Relaxed structures from a DFT study of gaseous SeOF4; name: tetrafluorooxoselenium

They can include metastable forms and fragments. An ion may have rearranged or come apart. Learned potentials proposed many of the starting structures.

The neutral form of SeOF4 (4 F, 1 O and 1 Se atoms, singlet), relaxed in ωB97X-D3(BJ):
6
pbc="F F F"
Se -0.083 -0.107 0.021
O -1.03 -1.337 0.267
F -0.959 1.081 0.9
F 1.113 -0.884 -0.938
F -0.246 0.947 -1.288
F 1.204 0.3 1.037

The cation of SeOF4 (4 F, 1 O and 1 Se atoms, charge +1, doublet), relaxed in ωB97X-D3(BJ):
6
pbc="F F F"
Se -0.001 0.002 0.001
O 0.421 -1.522 -0.628
F 0.167 0.596 -1.554
F -1.537 0.57 0.103
F 1.074 1.096 0.584
F -0.124 -0.742 1.494

The anion of SeOF4 (4 F, 1 O and 1 Se atoms, charge -1, doublet), relaxed in ωB97X-D3(BJ):
6
pbc="F F F"
Se 0.024 0.031 -0.006
O -0.941 -1.207 0.231
F -0.875 1.342 0.92
F 1.335 -0.755 -1.034
F -0.69 0.724 -1.554
F 1.146 -0.135 1.443
